Relaxed crystal structures

WTe2 (P63/mmc), relaxed in rev-vdW-DF2:
{"group": "P6_3/mmc", "cell": {"a": 3.536, "c": 14.111}, "sites": [["W", "2c", "1/3", "2/3", 0.25], ["Te", "4f", "1/3", "2/3", 0.6209]]}

HfCl2 (P63/mmc), relaxed in rev-vdW-DF2:
{"group": "P6_3/mmc", "cell": {"a": 3.317, "c": 13.051}, "sites": [["Hf", "2c", "1/3", "2/3", 0.25], ["Cl", "4f", "1/3", "2/3", 0.6173]]}

WSi2 (P63/mmc), relaxed in rev-vdW-DF2:
{"group": "P6_3/mmc", "cell": {"a": 3.646, "c": 8.176}, "sites": [["W", "2c", "1/3", "2/3", 0.25], ["Si", "4f", "1/3", "2/3", 0.5801]]}

Hf2S (P63/mmc), relaxed in rev-vdW-DF2:
{"group": "P6_3/mmc", "cell": {"a": 3.267, "c": 12.276}, "sites": [["S", "2c", "1/3", "2/3", 0.25], ["Hf", "4f", "1/3", "2/3", 0.601]]}
